Relaxed structures: amorphous Al0.8Ca0.2O1.02N0.25 on GaN

The learned potential PET-MAD made the insulator by melting and quenching. DFT then relaxed each cell, the stacks only partly.

A periodic stack with two interfaces, and hydrogen caps where the channel is cut (Al47Ca12Ga120H18N137O66), relaxed in r2SCAN:
400
Lattice="9.5674 5.5237 0 -9.5674 5.5237 0 0 0 47.7133" pbc="T T T"
Ga -9.511 5.495 0.019
Ga 6.442 5.466 0.032
Ga -4.765 2.798 0.081
Ga 4.768 2.798 0.136
Ga 1.621 8.317 0.108
Ga 3.161 5.557 0.153
Ga -1.583 2.777 0.309
N -1.613 4.646 0.54
N 1.533 4.576 0.477
N 0.027 1.848 0.586
N 0.026 7.338 0.628
N 6.405 7.332 0.634
N -3.148 7.438 0.624
N 3.158 1.882 0.653
N -7.924 4.625 0.707
N -4.744 4.633 0.671
N 4.787 4.647 0.695
N 3.206 7.383 0.732
N -1.536 10.15 0.68
Ga 1.567 4.587 2.514
Ga 0.029 1.831 2.59
Ga 3.175 1.844 2.577
Ga -7.958 4.607 2.613
Ga -4.782 4.62 2.587
Ga -1.599 4.642 2.571
Ga 4.785 4.606 2.63
Ga -3.176 7.376 2.57
Ga 0 7.357 2.565
Ga 3.186 7.373 2.642
Ga 6.367 7.35 2.624
Ga -1.582 10.122 2.6
N 0 0 3.237
N -4.784 2.762 3.237
N -1.595 2.762 3.237
N 1.595 2.762 3.237
N 4.784 2.762 3.237
N -6.378 5.524 3.237
N -3.189 5.524 3.237
N 0 5.524 3.237
N 3.189 5.524 3.237
N 6.378 5.524 3.237
N -1.595 8.286 3.237
N 1.595 8.286 3.237
Ga 0 0 5.194
Ga -4.784 2.762 5.194
Ga -1.595 2.762 5.194
Ga 1.595 2.762 5.194
Ga 4.784 2.762 5.194
Ga -6.378 5.524 5.194
Ga -3.189 5.524 5.194
Ga 0 5.524 5.194
Ga 3.189 5.524 5.194
Ga 6.378 5.524 5.194
Ga -1.595 8.286 5.194
Ga 1.595 8.286 5.194
N -3.189 1.841 5.835
N 0 1.841 5.835
N 3.189 1.841 5.835
N -7.973 4.603 5.835
N -4.784 4.603 5.835
N -1.595 4.603 5.835
N 1.595 4.603 5.835
N 4.784 4.603 5.835
N 7.973 4.603 5.835
N -3.189 7.365 5.835
N 0 7.365 5.835
N 3.189 7.365 5.835
Ga -3.189 1.841 7.792
Ga 0 1.841 7.792
Ga 3.189 1.841 7.792
Ga -7.973 4.603 7.792
Ga -4.784 4.603 7.792
Ga -1.595 4.603 7.792
Ga 1.595 4.603 7.792
Ga 4.784 4.603 7.792
Ga 7.973 4.603 7.792
Ga -3.189 7.365 7.792
Ga 0 7.365 7.792
Ga 3.189 7.365 7.792
N 0 0 8.432
N -4.784 2.762 8.432
N -1.595 2.762 8.432
N 1.595 2.762 8.432
N 4.784 2.762 8.432
N -6.378 5.524 8.432
N -3.189 5.524 8.432
N 0 5.524 8.432
N 3.189 5.524 8.432
N 6.378 5.524 8.432
N -1.595 8.286 8.432
N 1.595 8.286 8.432
Ga 0 0 10.389
Ga -4.784 2.762 10.389
Ga -1.595 2.762 10.389
Ga 1.595 2.762 10.389
Ga 4.784 2.762 10.389
Ga -6.378 5.524 10.389
Ga -3.189 5.524 10.389
Ga 0 5.524 10.389
Ga 3.189 5.524 10.389
Ga 6.378 5.524 10.389
Ga -1.595 8.286 10.389
Ga 1.595 8.286 10.389
N -3.189 1.841 11.029
N 0 1.841 11.029
N 3.189 1.841 11.029
N -7.973 4.603 11.029
N -4.784 4.603 11.029
N -1.595 4.603 11.029
N 1.595 4.603 11.029
N 4.784 4.603 11.029
N 7.973 4.603 11.029
N -3.189 7.365 11.029
N 0 7.365 11.029
N 3.189 7.365 11.029
H -3.189 1.841 12.049
H 0 1.841 12.049
H 3.189 1.841 12.049
H -7.973 4.603 12.049
H -1.595 4.603 12.049
H 4.784 4.603 12.049
H -3.189 7.365 12.049
H 0 7.365 12.049
H 3.189 7.365 12.049
H -3.189 1.841 16.009
H 0 1.841 16.009
H 3.189 1.841 16.009
H -7.973 4.603 16.009
H -1.595 4.603 16.009
H 4.784 4.603 16.009
H -3.189 7.365 16.009
H 0 7.365 16.009
H 3.189 7.365 16.009
N -3.189 1.841 17.029
N 0 1.841 17.029
N 3.189 1.841 17.029
N -7.973 4.603 17.029
N -4.784 4.603 17.029
N -1.595 4.603 17.029
N 1.595 4.603 17.029
N 4.784 4.603 17.029
N 7.973 4.603 17.029
N -3.189 7.365 17.029
N 0 7.365 17.029
N 3.189 7.365 17.029
Ga 0 0 17.669
Ga -4.784 2.762 17.669
Ga -1.595 2.762 17.669
Ga 1.595 2.762 17.669
Ga 4.784 2.762 17.669
Ga -6.378 5.524 17.669
Ga -3.189 5.524 17.669
Ga 0 5.524 17.669
Ga 3.189 5.524 17.669
Ga 6.378 5.524 17.669
Ga -1.595 8.286 17.669
Ga 1.595 8.286 17.669
N 0 0 19.626
N -4.784 2.762 19.626
N -1.595 2.762 19.626
N 1.595 2.762 19.626
N 4.784 2.762 19.626
N -6.378 5.524 19.626
N -3.189 5.524 19.626
N 0 5.524 19.626
N 3.189 5.524 19.626
N 6.378 5.524 19.626
N -1.595 8.286 19.626
N 1.595 8.286 19.626
Ga -3.189 1.841 20.266
Ga 0 1.841 20.266
Ga 3.189 1.841 20.266
Ga -7.973 4.603 20.266
Ga -4.784 4.603 20.266
Ga -1.595 4.603 20.266
Ga 1.595 4.603 20.266
Ga 4.784 4.603 20.266
Ga 7.973 4.603 20.266
Ga -3.189 7.365 20.266
Ga 0 7.365 20.266
Ga 3.189 7.365 20.266
N -3.189 1.841 22.223
N 0 1.841 22.223
N 3.189 1.841 22.223
N -7.973 4.603 22.223
N -4.784 4.603 22.223
N -1.595 4.603 22.223
N 1.595 4.603 22.223
N 4.784 4.603 22.223
N 7.973 4.603 22.223
N -3.189 7.365 22.223
N 0 7.365 22.223
N 3.189 7.365 22.223
Ga 0 0 22.863
Ga -4.784 2.762 22.863
Ga -1.595 2.762 22.863
Ga 1.595 2.762 22.863
Ga 4.784 2.762 22.863
Ga -6.378 5.524 22.863
Ga -3.189 5.524 22.863
Ga 0 5.524 22.863
Ga 3.189 5.524 22.863
Ga 6.378 5.524 22.863
Ga -1.595 8.286 22.863
Ga 1.595 8.286 22.863
N 0 0 24.82
N -4.784 2.762 24.82
N -1.595 2.762 24.82
N 1.595 2.762 24.82
N 4.784 2.762 24.82
N -6.378 5.524 24.82
N -3.189 5.524 24.82
N 0 5.524 24.82
N 3.189 5.524 24.82
N 6.378 5.524 24.82
N -1.595 8.286 24.82
N 1.595 8.286 24.82
Ga -4.79 4.589 25.447
Ga -0.004 7.368 25.443
Ga 1.591 10.123 25.44
Ga 3.183 1.844 25.467
Ga -3.174 1.875 25.482
Ga 0.005 1.859 25.491
Ga -1.593 4.6 25.477
Ga 1.596 4.596 25.495
Ga 4.763 4.589 25.47
Ga -3.192 7.361 25.453
Ga 3.179 7.363 25.493
Ga -1.58 10.112 25.46
N 0.03 1.868 27.417
N -4.833 4.505 27.367
N -1.597 4.616 27.408
N 1.595 4.595 27.448
N -6.371 7.343 27.393
N -3.205 7.332 27.368
N -0.042 7.392 27.363
N 1.552 10.111 27.368
N -3.133 1.876 27.475
N 4.77 4.58 27.488
N 3.12 7.344 27.452
N -1.605 10.092 27.489
Ga 6.37 5.545 27.791
Ga -6.389 5.471 27.932
Ga 0.001 0.044 28.019
Ga -3.253 5.463 27.992
Ga -0.008 5.561 27.988
Ga 1.518 8.291 28.028
Ga -4.766 8.205 28.09
Ga -1.651 8.203 28.088
Ga 4.74 8.221 28.128
Ga -1.475 2.839 28.249
Ga 1.635 2.761 28.174
Ga 3.15 5.525 28.165
O -3.561 5.329 29.749
O -6.664 5.437 29.783
O 0.111 5.931 29.8
O 0.17 0.217 29.865
O -4.71 7.723 29.877
O -1.762 7.816 29.929
O 4.744 7.774 29.876
O 1.027 8.599 29.871
O 3.22 5.446 30.006
N 1.905 2.665 30.069
N -1.047 3.044 30.075
Al -6.239 7.048 30.446
Al 1.439 10.209 30.526
Al -3.014 6.692 30.743
Al -0.158 7.487 30.692
Al 0.216 1.862 30.758
Al -0.491 4.631 30.895
Ca -3.282 3.382 31.13
Al 2.406 4.211 31.128
Al 4.165 6.577 31.135
O -1.882 5.397 31.585
O 0.912 4.697 31.932
O 5.632 6.787 32.129
O 2.911 7.411 32.064
O -7.553 4.603 32.169
O -6.137 6.924 32.203
N 3.742 4.221 32.344
O -3.452 7.379 32.28
N 0.371 1.342 32.441
O -0.221 7.626 32.437
Al -4.922 8.181 32.659
Al 3.269 8.989 32.669
O -4.643 4.093 32.791
Al -7.579 6.301 33.035
Ca 1.511 6.311 33.592
Ca -2.339 5.776 33.683
Al 5.679 6.724 33.856
Al -0.672 8.339 33.98
Al -0.341 0.973 34.096
Al 3.568 4.355 34.171
O -0.379 10.069 34.268
O 3.04 9.127 34.435
O 4.643 2.968 34.472
O 4.16 5.98 34.516
Al -4.784 4.123 34.593
O 7.24 6.202 34.561
N -7.846 6.06 34.806
O -2.199 7.916 34.761
O 2.009 4.356 34.94
Al 1.376 9.724 34.902
O 0.733 7.971 35.042
N -0.605 2.469 35.137
O -0.62 5.403 35.143
N -4.012 2.567 35.217
Al 0.372 3.919 35.345
N -4.162 5.674 35.313
Al -3.85 7.473 35.416
Al -2.26 2.21 35.779
Ca 7.449 4.432 35.905
Al 4.321 6.887 36.114
Al -7.518 5.972 36.611
O 1.328 9.8 36.709
Al -0.951 5.584 36.907
O 2.719 7.025 36.859
N 5.36 5.665 36.986
O -3.695 8.16 37.039
Al -4.375 5.324 37.129
Al 1.248 8.022 37.065
O 0.277 4.174 37.212
O -5.974 6.134 37.532
O -0.179 7.019 37.604
N -1.986 2.256 37.741
O 0.965 1.227 37.768
N -2.548 5.344 37.791
O -4.659 3.745 37.928
Al 5.479 4.104 37.865
Al -0.137 2.592 38.023
Ca 2.171 5.187 38.086
O 7.286 4.594 38.347
Al 6.567 6.329 38.255
Al -2.979 3.704 38.577
Ca -2.343 7.341 38.91
O 1.492 8.506 38.864
Ca 0.068 10.387 39.232
O 4.447 3.888 39.299
Ca 2.672 1.627 39.392
O 0.569 2.913 39.635
Ca -5.991 3.525 39.692
O 5.672 6.545 39.697
O 1.317 5.828 40.025
Al 0.746 7.506 40.057
O -3.209 3.666 40.298
Al 5.227 5.072 40.414
O -0.804 8.188 40.544
O -7.285 5.252 40.555
O -3.344 7.208 41.09
Al 0.123 2.369 41.233
N -0.391 0.577 41.253
O 6.607 4.471 41.406
O 1.903 7.743 41.448
O 3.933 5.626 41.493
Al 2.16 5.915 41.571
Al -2.149 8.396 41.721
Al -2.698 3.368 41.911
Al -8.235 5.739 41.984
O 1.7 2.009 42.116
Al 7.65 5.805 42.192
O -0.964 3.303 42.254
O 6.358 7.141 42.486
Ca 3.464 3.312 42.69
Al -3.497 6.467 42.703
O -3.363 4.708 42.877
O 1.784 4.846 42.851
Al 4.728 6.478 42.915
Al 1.965 8.478 43.04
O -5.015 6.886 43.544
N -2.279 7.714 43.498
N -7.908 4.78 43.607
N 3.545 7.697 43.605
O 8.07 4.98 43.659
O 4.865 4.898 43.758
O 0.517 7.859 43.856
Ca 0.294 3.911 44.075
Ca -5.003 4.28 44.359
Al -0.903 7.098 44.672
Al -2.282 9.388 44.673
Al 0.51 9.305 45.023
Al -7.805 6.145 45.059
Al -4.872 6.881 45.293
Al 4.696 4.702 45.434
Al 3.284 7.422 45.375
O 1.388 2.388 45.58
O -0.348 5.633 45.601
N -6.216 5.793 45.842
O -3.453 5.968 45.828
N -1.093 8.546 45.823
O 4.549 3.008 45.95
O 6.353 4.962 45.947
O -9.142 5.349 45.938
O 3.387 5.731 46.005
O 4.734 8.208 46.004
O 1.875 8.349 45.991
Ga 1.615 2.709 47.448
Ga -0.04 5.582 47.46
Ga -3.233 5.606 47.6
Ga -1.516 8.337 47.621
Ga -6.342 5.529 47.66

A periodic stack with two interfaces, and hydrogen caps where the channel is cut (Al47Ca12Ga120H18N137O66), relaxed in r2SCAN:
400
Lattice="9.5674 5.5237 0 -9.5674 5.5237 0 0 0 47.136" pbc="T T T"
Ga 3.164 5.489 0.042
Ga 4.767 8.219 0.036
Ga 6.375 5.479 0.075
Ga -1.61 8.227 0.143
N -0.009 1.809 0.552
N 1.578 4.547 0.62
N -1.599 4.553 0.599
N 4.766 4.568 0.632
N -6.352 7.341 0.605
N 0.013 7.31 0.631
N 1.605 10.103 0.64
N -4.788 4.55 0.656
N -3.221 7.297 0.691
N 3.164 7.316 0.672
N 6.375 7.314 0.669
N -1.595 10.101 0.674
Ga 0 1.842 2.54
Ga -3.187 1.841 2.601
Ga -4.786 4.6 2.589
Ga -1.596 4.596 2.564
Ga 1.589 4.592 2.572
Ga 4.778 4.598 2.6
Ga 7.978 4.608 2.615
Ga -6.377 7.363 2.565
Ga -3.202 7.35 2.615
Ga 0.013 7.354 2.586
Ga 3.183 7.363 2.598
Ga 1.6 10.123 2.579
N 0 0 3.237
N -4.784 2.762 3.237
N -1.595 2.762 3.237
N 1.595 2.762 3.237
N 4.784 2.762 3.237
N -6.378 5.524 3.237
N -3.189 5.524 3.237
N 0 5.524 3.237
N 3.189 5.524 3.237
N 6.378 5.524 3.237
N -1.595 8.286 3.237
N 1.595 8.286 3.237
Ga 0 0 5.194
Ga -4.784 2.762 5.194
Ga -1.595 2.762 5.194
Ga 1.595 2.762 5.194
Ga 4.784 2.762 5.194
Ga -6.378 5.524 5.194
Ga -3.189 5.524 5.194
Ga 0 5.524 5.194
Ga 3.189 5.524 5.194
Ga 6.378 5.524 5.194
Ga -1.595 8.286 5.194
Ga 1.595 8.286 5.194
N -3.189 1.841 5.835
N 0 1.841 5.835
N 3.189 1.841 5.835
N -7.973 4.603 5.835
N -4.784 4.603 5.835
N -1.595 4.603 5.835
N 1.595 4.603 5.835
N 4.784 4.603 5.835
N 7.973 4.603 5.835
N -3.189 7.365 5.835
N 0 7.365 5.835
N 3.189 7.365 5.835
Ga -3.189 1.841 7.792
Ga 0 1.841 7.792
Ga 3.189 1.841 7.792
Ga -7.973 4.603 7.792
Ga -4.784 4.603 7.792
Ga -1.595 4.603 7.792
Ga 1.595 4.603 7.792
Ga 4.784 4.603 7.792
Ga 7.973 4.603 7.792
Ga -3.189 7.365 7.792
Ga 0 7.365 7.792
Ga 3.189 7.365 7.792
N 0 0 8.432
N -4.784 2.762 8.432
N -1.595 2.762 8.432
N 1.595 2.762 8.432
N 4.784 2.762 8.432
N -6.378 5.524 8.432
N -3.189 5.524 8.432
N 0 5.524 8.432
N 3.189 5.524 8.432
N 6.378 5.524 8.432
N -1.595 8.286 8.432
N 1.595 8.286 8.432
Ga 0 0 10.389
Ga -4.784 2.762 10.389
Ga -1.595 2.762 10.389
Ga 1.595 2.762 10.389
Ga 4.784 2.762 10.389
Ga -6.378 5.524 10.389
Ga -3.189 5.524 10.389
Ga 0 5.524 10.389
Ga 3.189 5.524 10.389
Ga 6.378 5.524 10.389
Ga -1.595 8.286 10.389
Ga 1.595 8.286 10.389
N -3.189 1.841 11.029
N 0 1.841 11.029
N 3.189 1.841 11.029
N -7.973 4.603 11.029
N -4.784 4.603 11.029
N -1.595 4.603 11.029
N 1.595 4.603 11.029
N 4.784 4.603 11.029
N 7.973 4.603 11.029
N -3.189 7.365 11.029
N 0 7.365 11.029
N 3.189 7.365 11.029
H -3.189 1.841 12.049
H 0 1.841 12.049
H 3.189 1.841 12.049
H -7.973 4.603 12.049
H -1.595 4.603 12.049
H 4.784 4.603 12.049
H -3.189 7.365 12.049
H 0 7.365 12.049
H 3.189 7.365 12.049
H -3.189 1.841 16.009
H 0 1.841 16.009
H 3.189 1.841 16.009
H -7.973 4.603 16.009
H -1.595 4.603 16.009
H 4.784 4.603 16.009
H -3.189 7.365 16.009
H 0 7.365 16.009
H 3.189 7.365 16.009
N -3.189 1.841 17.029
N 0 1.841 17.029
N 3.189 1.841 17.029
N -7.973 4.603 17.029
N -4.784 4.603 17.029
N -1.595 4.603 17.029
N 1.595 4.603 17.029
N 4.784 4.603 17.029
N 7.973 4.603 17.029
N -3.189 7.365 17.029
N 0 7.365 17.029
N 3.189 7.365 17.029
Ga 0 0 17.669
Ga -4.784 2.762 17.669
Ga -1.595 2.762 17.669
Ga 1.595 2.762 17.669
Ga 4.784 2.762 17.669
Ga -6.378 5.524 17.669
Ga -3.189 5.524 17.669
Ga 0 5.524 17.669
Ga 3.189 5.524 17.669
Ga 6.378 5.524 17.669
Ga -1.595 8.286 17.669
Ga 1.595 8.286 17.669
N 0 0 19.626
N -4.784 2.762 19.626
N -1.595 2.762 19.626
N 1.595 2.762 19.626
N 4.784 2.762 19.626
N -6.378 5.524 19.626
N -3.189 5.524 19.626
N 0 5.524 19.626
N 3.189 5.524 19.626
N 6.378 5.524 19.626
N -1.595 8.286 19.626
N 1.595 8.286 19.626
Ga -3.189 1.841 20.266
Ga 0 1.841 20.266
Ga 3.189 1.841 20.266
Ga -7.973 4.603 20.266
Ga -4.784 4.603 20.266
Ga -1.595 4.603 20.266
Ga 1.595 4.603 20.266
Ga 4.784 4.603 20.266
Ga 7.973 4.603 20.266
Ga -3.189 7.365 20.266
Ga 0 7.365 20.266
Ga 3.189 7.365 20.266
N -3.189 1.841 22.223
N 0 1.841 22.223
N 3.189 1.841 22.223
N -7.973 4.603 22.223
N -4.784 4.603 22.223
N -1.595 4.603 22.223
N 1.595 4.603 22.223
N 4.784 4.603 22.223
N 7.973 4.603 22.223
N -3.189 7.365 22.223
N 0 7.365 22.223
N 3.189 7.365 22.223
Ga 0 0 22.863
Ga -4.784 2.762 22.863
Ga -1.595 2.762 22.863
Ga 1.595 2.762 22.863
Ga 4.784 2.762 22.863
Ga -6.378 5.524 22.863
Ga -3.189 5.524 22.863
Ga 0 5.524 22.863
Ga 3.189 5.524 22.863
Ga 6.378 5.524 22.863
Ga -1.595 8.286 22.863
Ga 1.595 8.286 22.863
N 0 0 24.82
N -4.784 2.762 24.82
N -1.595 2.762 24.82
N 1.595 2.762 24.82
N 4.784 2.762 24.82
N -6.378 5.524 24.82
N -3.189 5.524 24.82
N 0 5.524 24.82
N 3.189 5.524 24.82
N 6.378 5.524 24.82
N -1.595 8.286 24.82
N 1.595 8.286 24.82
Ga 4.766 4.606 25.41
Ga -1.585 10.126 25.426
Ga 0.007 1.844 25.473
Ga 3.177 1.837 25.479
Ga -3.193 1.864 25.463
Ga -7.963 4.611 25.49
Ga -4.785 4.619 25.517
Ga -1.597 4.607 25.477
Ga 1.601 4.609 25.452
Ga -3.192 7.36 25.471
Ga 0.003 7.373 25.471
Ga 3.196 7.373 25.468
N 4.729 4.647 27.326
N -3.183 1.898 27.439
N 0.038 1.864 27.442
N 3.147 1.878 27.443
N -1.575 4.615 27.428
N 7.986 4.636 27.351
N 1.611 4.665 27.393
N -3.211 7.391 27.427
N -0.006 7.413 27.446
N 3.215 7.428 27.395
N -7.949 4.651 27.459
N -4.778 4.686 27.494
Ga 6.35 5.543 27.839
Ga 4.759 2.817 27.954
Ga 0.024 5.568 28.006
Ga -1.622 8.332 28.027
Ga 0.005 0.016 28.051
Ga -4.772 2.841 28.141
Ga -1.56 2.756 28.053
Ga 1.578 2.864 28.088
Ga 3.185 5.613 28.056
Ga 1.615 8.326 28.072
Ga -6.381 5.581 28.182
Ga -3.157 5.559 28.188
O 6.226 5.117 29.62
O 4.423 3.035 29.796
O -1.247 2.895 29.898
O 0.174 5.352 29.888
O 1.827 8.33 29.882
O -1.811 8.512 29.869
O -0.225 10.899 29.883
O -4.903 2.929 29.956
O 1.734 3.154 29.998
N -2.775 5.582 30.041
N 3.239 5.724 30.018
O -6.508 5.936 30.081
Al -1.333 4.578 30.449
Al 4.728 4.696 30.41
Al 7.779 4.809 30.461
Al 3.078 2.12 30.569
Al 3.283 7.573 30.582
Al 1.697 4.923 30.769
Al -2.449 7.183 30.888
Ca 1.363 9.989 31.273
O 7.257 6.494 31.393
Al -1.046 2.147 31.566
Ca -4.463 5.042 31.782
O -3.843 7.348 31.917
O -1.074 3.991 32.149
O 5.16 4.593 32.117
O -1.134 6.882 32.092
O -1.75 9.74 32.146
O 3.117 2.465 32.261
O 3.165 7.929 32.28
N 1.522 5.368 32.588
Al 6.634 5.485 32.692
Al 4.739 2.933 32.808
O -0.013 1.497 32.856
Al -0.279 5.553 32.992
Al -1.066 8.412 33.054
O 0.63 8.788 33.083
Al 2.565 6.739 33.423
Ca 1.454 3.082 33.837
O -3.56 5.253 33.809
N 6.999 6.346 34.208
O 4.072 6.178 34.262
O -2.194 8.187 34.339
Al -0.733 0.874 34.467
O 4.591 3.226 34.489
Ca -2.231 3.565 34.578
Al -2.577 6.471 34.578
Al 1.324 9.153 34.626
N -0.874 5.641 34.681
O -6.759 4.541 34.947
O 1.85 7.441 35.097
Al 3.973 4.644 35.162
Al 5.568 6.664 35.208
N 0.215 10.551 35.289
O -0.536 2.287 35.494
O 2.203 1.985 35.584
Al -7.636 5.84 35.761
O 2.366 4.671 35.856
O 5.167 5.213 36.331
O -2.732 6.634 36.431
Al -1.018 5.702 36.509
Al 1.878 6.317 36.538
Ca -2.629 9.051 36.451
N -4.052 2.348 36.564
O -1.724 4.125 36.794
Al 2.395 2.989 37.045
Ca -6.076 3.747 37.036
Al 0.068 10.431 37.186
Al -0.745 2.536 37.293
O -7.793 5.243 37.431
Al -3.187 3.595 37.647
Al 4.866 6.441 37.629
O -5.725 7.545 37.636
O -0.66 8.914 37.598
O -1.008 0.663 37.734
N 0.412 6.151 37.661
Al -4.109 6.675 37.687
O 3.148 6.967 37.781
O 0.812 3.183 37.856
N -4.351 4.916 38.142
O 2.981 4.236 38.335
O -3.551 8.233 38.474
Al -0.022 7.723 38.74
N -2.082 2.703 38.832
Al 4.381 3.295 38.877
Al 1.283 4.773 38.907
O 5.761 5.718 38.908
Al 7.368 6.436 39.07
O 1.441 8.517 39.387
Al 2.787 7.402 39.665
Al -4.56 4.645 39.968
O -1.181 7.459 40.025
Al -1.585 3.697 40.245
O 0.031 4.374 40.164
N 2.059 5.885 40.36
N 4.142 8.51 40.428
O -2.811 4.966 40.464
O 4.386 3.325 40.638
O -5.642 5.897 40.612
O 7.838 5.874 40.647
Ca -2.578 9.226 40.837
Ca -7.428 4.516 40.935
Al -2.05 6.424 41.127
Al 0.697 5.392 41.487
Al -5.086 7.279 41.534
O -1.493 3.04 41.84
O -3.38 7.253 41.831
Ca 3.581 5.071 41.928
Al -1.946 1.37 42.046
Al 4.656 8.151 42.196
O -0.775 5.992 42.307
O 6.012 6.999 42.823
O 3.386 2.012 42.874
Ca 1.069 2.227 42.93
O 1.496 4.551 42.871
O 3.35 7.18 42.907
O -4.464 4.131 42.977
O 1.154 10.203 42.983
N -1.91 9.432 43.135
O -0.753 1.098 43.233
Al -0.553 10.51 43.629
Ca -1.844 4.373 43.801
Ca -0.352 7.51 44.065
Al 3.148 7.32 44.645
Al -6.084 7.423 44.626
Al -2.976 9.186 44.598
Al -4.764 4.426 44.669
Al -7.793 4.542 44.661
Al 1.603 4.579 44.674
Al 6.227 7.095 44.66
N 1.922 2.826 45.129
N -6.256 5.533 45.143
O -1.985 2.556 45.233
O 0.061 5.315 45.208
O -4.6 8.336 45.188
N 1.71 8.302 45.17
O -3.332 5.241 45.289
O 6.317 5.398 45.305
O 2.931 5.634 45.266
N 4.735 8.093 45.264
O 0.195 10.679 45.298
O -1.856 8.181 45.504
Ga -1.634 2.711 47.048
Ga 1.609 2.702 47
Ga -6.354 5.49 47.117
Ga -3.199 5.476 47.108
Ga -0.016 5.471 47.102
Ga -4.741 8.26 47.13
Ga 1.591 8.254 47.068
Ga -0.005 10.989 47.122
